Relaxed surfaces of Mn2GeO4 (Imma)

Miller indices refer to the conventional cell with roughly a = 6.0 Å, b = 12.1 Å, c = 8.8 Å. A slab's termination, or an adsorbate's site, needn't be the most stable one. Unless it was free, the lattice is the bulk crystal's, which may come from another functional.

A (013) slab (16 Ge, 32 Mn and 64 O atoms, net moment 1.1 μB), relaxed in r2SCAN+U with the first 46 atoms held:
112
Lattice="6.0365 0 0 3.0183 18.6821 0 0 0 25.394" pbc="T T F"
O 3.016 5.277 10.638
Ge 6.031 0.612 10.75
O 6.038 5.262 10.701
Mn 6.037 14.645 10.963
Mn 1.509 6.892 11.061
Mn 4.527 6.872 11.056
O 6.037 8.385 11.097
O 4.47 16.19 11.087
O 7.592 16.196 11.09
Ge 3.024 12.931 11.314
Mn 6.019 17.652 11.404
Ge 6.042 3.691 11.494
O 1.452 0.432 11.722
O 4.574 0.426 11.718
O 3.018 8.237 11.712
Mn 4.527 9.73 11.747
Mn 3.018 1.977 11.846
Mn 7.546 9.75 11.752
O 3.02 11.36 12.107
Ge 3.013 16.01 12.058
O 6.035 11.345 12.17
O 1.463 3.416 12.44
O 4.584 3.408 12.44
O 3.018 14.257 12.568
Mn 3.036 4.854 12.826
O 6.037 14.133 13.083
O 1.463 6.292 13.211
O 4.584 6.3 13.211
O 3.016 17.045 13.481
O 6.038 17.03 13.544
Ge 6.031 12.38 13.593
Mn 3.018 7.731 13.805
O 3.018 1.471 13.94
O 4.574 9.282 13.933
O 7.489 9.276 13.929
Mn 4.527 18.64 13.899
Mn 7.546 18.66 13.904
Ge 6.042 6.016 14.157
Mn 3.001 10.738 14.247
Ge 6.042 15.459 14.337
O 6.037 1.323 14.554
Mn 1.509 2.816 14.59
Mn 4.527 2.836 14.595
O 4.574 12.194 14.561
O 7.489 12.2 14.564
Mn 3.018 13.745 14.688
Mn 0.025 0.095 7.365
O 3.08 9.353 7.405
O 1.531 1.375 7.568
O 4.543 1.373 7.56
Ge 3.042 7.547 7.761
O 3.148 12.294 8.027
O 5.919 12.648 8.044
Mn 6.044 2.899 8.152
Mn 7.621 13.652 8.232
O 1.514 4.344 8.307
O 4.529 4.342 8.304
Mn 4.508 13.758 8.316
O 3.046 15.184 8.326
Ge 3.04 1.131 8.439
Mn 6.035 5.801 8.587
Ge 3.095 10.609 8.621
O 5.908 15.212 8.748
O 1.475 7.39 8.783
O 4.556 7.363 8.86
Mn 7.558 16.499 8.964
Mn 4.434 16.633 8.974
Mn 6.058 8.852 9.069
O 6.056 18.155 9.133
Ge 3.022 4.225 9.193
O 3 18.182 9.365
O 4.551 10.319 9.605
O 7.63 10.357 9.568
O 3.03 2.427 9.716
Mn 6.074 11.769 9.935
O 6.04 2.343 10.241
O 4.495 13.259 10.423
O 7.604 13.275 10.398
O 6.038 4.414 14.898
Ge 6.03 9.096 14.894
O 3.014 4.413 15.075
O 4.579 15.126 15.242
O 7.514 15.139 15.226
O 6.037 7.355 15.387
Mn 3.048 16.597 15.743
O 3.021 7.278 15.847
O 4.6 18.024 16.085
O 7.549 18.049 16.057
O 6.035 10.258 16.198
Ge 3.018 5.565 16.459
O 3.029 10.23 16.486
Mn 6.049 0.845 16.586
Mn 7.475 11.611 16.684
Mn 4.594 11.653 16.69
O 4.548 2.35 16.818
O 1.47 2.327 16.901
O 2.898 13.123 16.937
Mn 6.033 4.045 17.04
Ge 6.092 17.706 17.027
Ge 3.025 8.539 17.217
O 1.47 5.477 17.32
O 4.563 5.476 17.323
O 6.074 13.153 17.288
Mn 7.53 14.536 17.325
Mn 4.579 14.587 17.374
Mn 6.042 7.088 17.564
O 2.926 15.653 17.593
O 6.124 16.02 17.606
Ge 3.034 2.077 17.803
O 1.5 8.302 17.984
O 4.549 8.299 17.985
O 3.066 0.312 18.235

A (130) slab (16 Ge, 32 Mn and 64 O atoms), relaxed in r2SCAN+U with the first 38 atoms held:
112
Lattice="8.7736 0 0 -4.3868 10.8918 0 0 0 27.6362" pbc="T T F"
O -2.458 6.701 11.707
Mn -0.277 6.701 11.707
O 1.877 6.701 11.707
O -0.037 4.553 12.121
Mn 2.193 4.634 12.082
Ge -1.022 10.085 12.064
O 4.424 4.63 12.172
Mn 4.387 2.495 12.536
O 6.613 2.567 12.462
O 2.161 2.454 12.631
O 4.352 0.376 12.919
Mn 6.58 0.395 12.992
O 0.035 0.471 12.982
Ge 5.408 5.815 13.02
O -1.929 9.21 13.384
O 2.51 9.21 13.384
Mn 4.664 9.21 13.384
Ge 1.022 1.712 13.748
Mn 2.193 7.132 13.777
O 4.422 7.057 13.786
O -0.035 7.152 13.85
O 6.548 5.074 14.137
Mn 0 5.033 14.233
O 2.226 4.96 14.307
O 0.037 2.898 14.596
O 4.35 2.975 14.648
Mn 6.58 2.893 14.687
Ge -1.022 8.334 14.704
O 1.929 0.827 15.062
Mn 4.11 0.827 15.062
O 6.264 0.827 15.062
Ge 3.365 4.212 15.419
Mn 2.193 9.653 15.437
O -0.037 9.571 15.476
O 4.424 9.648 15.527
O -2.161 7.586 15.817
Mn 4.387 7.513 15.891
O 2.161 7.472 15.986
O 4.298 7.678 7.122
Mn 4.401 5.758 7.637
O 6.364 5.601 7.716
O 2.445 5.707 7.823
O 4.076 3.921 7.918
Mn 2.149 3.817 8.042
O 0.116 3.961 7.993
Ge 3.666 8.738 8.278
O 6.524 1.517 8.443
Mn -0.325 1.912 8.393
O 1.815 1.851 8.433
O 4.394 10.272 8.622
Ge -1.057 5.106 8.658
Mn -2.166 10.66 8.805
O -0.08 10.505 8.88
O 2.206 8.276 9.156
Mn -0.139 8.468 9.189
O -2.23 8.477 9.364
O -0.085 6.38 9.466
Ge 5.46 0.791 9.568
Mn 2.182 6.214 9.696
O 4.389 6.443 9.712
Mn 4.74 4.096 9.913
O 6.89 4.202 10.048
O 2.411 4.269 10.106
O 4.433 2.039 10.406
Ge 5.454 7.643 10.434
Mn 2.224 2.137 10.477
O -0.001 2.133 10.55
Mn 8.692 0.047 10.838
O 2.111 10.876 10.831
O -2.181 10.887 10.99
O -0.055 8.823 11.318
Mn 2.152 8.809 11.347
O 4.409 8.822 11.251
Ge -1.024 3.317 11.355
O 4.357 5.404 16.279
Mn 6.581 5.418 16.351
O 0.019 5.494 16.353
Ge -3.381 10.867 16.352
O 2.479 3.339 16.775
Mn 0.273 3.399 16.839
O 6.876 3.383 16.75
O 0.072 1.248 17.123
Mn 6.619 1.273 17.127
Ge 1.044 6.716 17.129
O 4.388 1.259 17.185
O -2.19 10.095 17.39
O 2.367 10.055 17.55
Mn 0.119 10.052 17.568
O 0.017 7.925 17.911
Mn -2.283 8.027 17.917
Ge 3.405 2.407 18.087
O 4.265 7.961 18.183
Mn 3.987 5.687 18.387
O 6.125 5.849 18.522
O 1.909 5.894 18.453
Mn 6.477 3.67 18.794
Ge 3.443 9.401 18.826
O 4.359 3.64 18.862
O 2.258 1.554 19.134
O -0.137 3.775 19.069
Mn 0.09 1.658 19.242
O 6.693 1.484 19.32
O -4.054 10.468 19.508
Mn -2.065 10.467 19.52
O -0.111 10.477 19.651
O -1.856 8.567 19.921
Ge 1.071 4.908 20.017
Mn 0.4 8.349 19.98
O 2.248 9.357 20.145
Mn -1.873 6.568 20.171
O 0.015 6.369 20.524
Ge 5.847 0.354 20.557
